Relaxed structures: Fm-3m Au(100) on F-43m CdSe(100)

9 cells of Au(100) on 4 of CdSe(100), with [01-1] along [01-1]; the film is strained by −0.9% and −0.9% in the plane and +1.4% along its normal. The learned potential PET-MAD placed the film on the substrate, for up to three pairs of terminations. DFT then relaxed up to 6 Å on each side of the interface, with the rest of the substrate held and the rest of the film rigid, and the same atoms of each slab alone.

The interface (Au54Cd32Se32), relaxed in r2SCAN+rVV10:
118
Lattice="0 8.6421 0 -8.6421 0 0 0 0 50.4" pbc="T T F"
Se -6.499 4.314 7.124
Se -2.178 8.635 7.124
Cd -2.158 1.644 8.997
Cd -6.486 2.676 9.008
Cd -6.479 5.965 8.997
Cd -2.165 6.997 9.008
Se -4.322 2.162 10.454
Se -0.007 2.163 10.46
Se -4.329 6.485 10.46
Se -0.001 6.483 10.454
Cd -8.619 0.001 12.001
Cd -4.342 0.005 12.004
Cd -4.298 4.322 12.001
Cd -0.021 4.327 12.004
Se -6.482 0 13.522
Se -2.16 0 13.522
Se -6.482 4.321 13.522
Se -2.16 4.321 13.522
Cd -6.482 2.16 15.05
Cd -2.16 2.16 15.05
Cd -6.482 6.482 15.05
Cd -2.16 6.482 15.05
Se -4.321 2.16 16.577
Se 0 2.16 16.577
Se -4.321 6.482 16.577
Se 0 6.482 16.577
Cd -4.321 0 18.105
Cd 0 0 18.105
Cd -4.321 4.321 18.105
Cd 0 4.321 18.105
Se -6.482 0 19.633
Se -2.16 0 19.633
Se -6.482 4.321 19.633
Se -2.16 4.321 19.633
Cd -6.482 2.16 21.161
Cd -2.16 2.16 21.161
Cd -6.482 6.482 21.161
Cd -2.16 6.482 21.161
Se -4.321 2.16 22.688
Se 0 2.16 22.688
Se -4.321 6.482 22.688
Se 0 6.482 22.688
Cd -4.321 0 24.216
Cd 0 0 24.216
Cd -4.321 4.321 24.216
Cd 0 4.321 24.216
Se -6.482 0 25.744
Se -2.16 0 25.744
Se -6.482 4.321 25.744
Se -2.16 4.321 25.744
Cd -2.154 2.195 27.247
Cd -6.476 2.126 27.264
Cd -2.156 6.45 27.251
Cd -6.479 6.519 27.316
Se -4.302 2.175 28.767
Se -0.007 2.171 28.768
Se -4.27 6.47 28.823
Se -0.044 6.466 28.827
Cd -8.06 4.319 30.304
Cd -4.883 4.324 30.304
Cd -3.89 0.019 30.355
Cd -0.422 0.016 30.358
Se -6.476 0.146 30.981
Se -2.152 3.285 31.247
Au -6.47 4.483 32.525
Au -3.57 1.548 32.841
Au -0.715 1.549 32.846
Au -3.528 7.387 32.827
Au -0.747 7.385 32.837
Au -6.463 1.744 32.895
Au -3.649 4.596 32.878
Au -0.647 4.592 32.879
Au -6.453 7.21 32.896
Au -7.915 0.166 34.887
Au -5.005 0.166 34.885
Au -7.892 3.046 34.91
Au -5.035 3.045 34.908
Au -7.893 5.889 34.889
Au -5.033 5.89 34.893
Au -2.141 0.169 34.992
Au -2.144 3.047 34.951
Au -2.143 5.93 34.957
Au -6.462 7.367 36.93
Au -6.463 1.579 36.99
Au -3.596 1.604 36.995
Au -0.686 1.604 36.994
Au -6.464 4.485 37.006
Au -3.604 4.473 36.989
Au -0.68 4.473 36.989
Au -3.592 7.35 37.009
Au -0.69 7.349 37.009
Au -7.904 0.153 39.059
Au -5.023 0.153 39.059
Au -2.142 0.153 39.059
Au -7.904 3.034 39.059
Au -5.023 3.034 39.059
Au -2.142 3.034 39.059
Au -7.904 5.915 39.059
Au -5.023 5.915 39.059
Au -2.142 5.915 39.059
Au -6.469 1.583 41.159
Au -3.588 1.583 41.159
Au -0.707 1.583 41.159
Au -6.469 4.464 41.159
Au -3.588 4.464 41.159
Au -0.707 4.464 41.159
Au -6.469 7.345 41.159
Au -3.588 7.345 41.159
Au -0.707 7.345 41.159
Au -7.907 0.144 43.235
Au -5.027 0.144 43.235
Au -2.146 0.144 43.235
Au -7.907 3.025 43.235
Au -5.027 3.025 43.235
Au -2.146 3.025 43.235
Au -7.907 5.906 43.235
Au -5.027 5.906 43.235
Au -2.146 5.906 43.235

The strained slab of Fm-3m Au(100) alone (Au54), relaxed in r2SCAN+rVV10:
54
Lattice="0 8.6421 0 -8.6421 0 0 0 0 24" pbc="T T F"
Au -6.454 1.589 6.88
Au -3.573 1.588 6.88
Au -0.693 1.588 6.88
Au -6.455 4.469 6.88
Au -3.574 4.469 6.88
Au -0.693 4.469 6.88
Au -6.453 7.349 6.88
Au -3.572 7.349 6.88
Au -0.692 7.35 6.88
Au -7.896 0.148 8.905
Au -5.015 0.148 8.905
Au -2.134 0.148 8.906
Au -7.897 3.028 8.906
Au -5.016 3.028 8.906
Au -2.135 3.029 8.906
Au -7.896 5.909 8.906
Au -5.015 5.909 8.906
Au -2.135 5.909 8.906
Au -6.458 1.588 10.967
Au -3.578 1.589 10.967
Au -0.697 1.589 10.967
Au -6.458 4.469 10.967
Au -3.578 4.469 10.967
Au -0.697 4.469 10.967
Au -6.458 7.35 10.967
Au -3.577 7.35 10.967
Au -0.696 7.35 10.967
Au -7.901 0.147 13.046
Au -5.02 0.147 13.046
Au -2.14 0.147 13.046
Au -7.901 3.028 13.046
Au -5.02 3.028 13.046
Au -2.14 3.028 13.046
Au -7.901 5.909 13.046
Au -5.02 5.909 13.046
Au -2.14 5.909 13.046
Au -6.466 1.577 15.146
Au -3.586 1.577 15.146
Au -0.705 1.577 15.146
Au -6.466 4.458 15.146
Au -3.586 4.458 15.146
Au -0.705 4.458 15.146
Au -6.466 7.339 15.146
Au -3.586 7.339 15.146
Au -0.705 7.339 15.146
Au -7.905 0.138 17.221
Au -5.024 0.138 17.221
Au -2.143 0.138 17.221
Au -7.905 3.019 17.221
Au -5.024 3.019 17.221
Au -2.143 3.019 17.221
Au -7.905 5.9 17.221
Au -5.024 5.9 17.221
Au -2.143 5.9 17.221

The interface (Au54Cd32Se32), relaxed in r2SCAN+rVV10:
118
Lattice="0 8.6421 0 -8.6421 0 0 0 0 48" pbc="T T F"
Cd -4.329 4.314 6.688
Cd -0.008 8.635 6.688
Se -2.452 -0.001 6.806
Se -6.773 4.32 6.806
Se -1.885 4.318 6.806
Se -6.206 8.639 6.806
Cd -6.486 2.158 8.362
Cd -2.165 2.159 8.366
Cd -6.486 6.48 8.366
Cd -2.165 6.479 8.362
Se -0.004 2.148 9.913
Se -4.327 2.174 9.913
Se -4.325 6.469 9.913
Se -0.006 6.495 9.913
Cd -4.321 0 11.43
Cd 0 0 11.43
Cd -4.321 4.321 11.43
Cd 0 4.321 11.43
Se -6.482 0 12.958
Se -2.16 0 12.958
Se -6.482 4.321 12.958
Se -2.16 4.321 12.958
Cd -6.482 2.16 14.485
Cd -2.16 2.16 14.485
Cd -6.482 6.482 14.485
Cd -2.16 6.482 14.485
Se -4.321 2.16 16.013
Se 0 2.16 16.013
Se -4.321 6.482 16.013
Se 0 6.482 16.013
Cd -4.321 0 17.541
Cd 0 0 17.541
Cd -4.321 4.321 17.541
Cd 0 4.321 17.541
Se -6.482 0 19.069
Se -2.16 0 19.069
Se -6.482 4.321 19.069
Se -2.16 4.321 19.069
Cd -6.482 2.16 20.596
Cd -2.16 2.16 20.596
Cd -6.482 6.482 20.596
Cd -2.16 6.482 20.596
Se -4.321 2.16 22.124
Se 0 2.16 22.124
Se -4.321 6.482 22.124
Se 0 6.482 22.124
Cd -4.321 0 23.652
Cd 0 0 23.652
Cd -4.321 4.321 23.652
Cd 0 4.321 23.652
Se -6.492 4.327 25.145
Se -2.147 4.318 25.159
Se -6.472 8.636 25.178
Se -2.173 8.618 25.193
Cd -6.503 2.184 26.682
Cd -2.09 2.164 26.675
Cd -2.11 6.446 26.719
Cd -6.524 6.46 26.704
Se -8.6 1.848 28.239
Se -4.321 2.519 28.169
Se -4.344 6.209 28.206
Se -8.616 6.679 28.287
Cd -3.893 0.051 28.722
Cd -0.689 4.245 29.023
Au -5.032 2.714 30.804
Au -5.018 5.617 30.796
Au -7.871 2.686 30.893
Au -2.178 2.749 30.949
Au -7.848 5.688 30.925
Au -7.99 8.508 30.942
Au -2.183 5.632 30.967
Au -2.216 8.517 30.98
Au -5.163 8.493 31.112
Au -6.454 4.181 32.863
Au -6.532 1.342 33.009
Au -3.638 1.339 33.003
Au -0.75 1.311 32.987
Au -3.642 4.183 32.956
Au -0.69 4.183 32.96
Au -6.524 7.029 33.028
Au -3.636 7.03 33.004
Au -0.75 7.066 32.988
Au -7.942 2.759 35.046
Au -2.182 2.758 35.038
Au -7.945 5.61 35.046
Au -2.18 5.61 35.038
Au -5.07 8.506 35.045
Au -2.196 8.507 35.05
Au -5.082 2.757 35.052
Au -5.079 5.606 35.055
Au -7.955 8.508 35.06
Au -6.512 1.302 37.121
Au -3.632 1.302 37.121
Au -0.751 1.302 37.121
Au -6.512 4.183 37.121
Au -3.632 4.183 37.121
Au -0.751 4.183 37.121
Au -6.512 7.063 37.121
Au -3.632 7.063 37.121
Au -0.751 7.063 37.121
Au -7.958 2.732 39.221
Au -5.078 2.732 39.221
Au -2.197 2.732 39.221
Au -7.958 5.613 39.221
Au -5.078 5.613 39.221
Au -2.197 5.613 39.221
Au -7.958 8.493 39.221
Au -5.078 8.493 39.221
Au -2.197 8.493 39.221
Au -6.516 1.293 41.296
Au -3.635 1.293 41.296
Au -0.755 1.293 41.296
Au -6.516 4.174 41.296
Au -3.635 4.174 41.296
Au -0.755 4.174 41.296
Au -6.516 7.054 41.296
Au -3.635 7.054 41.296
Au -0.755 7.054 41.296
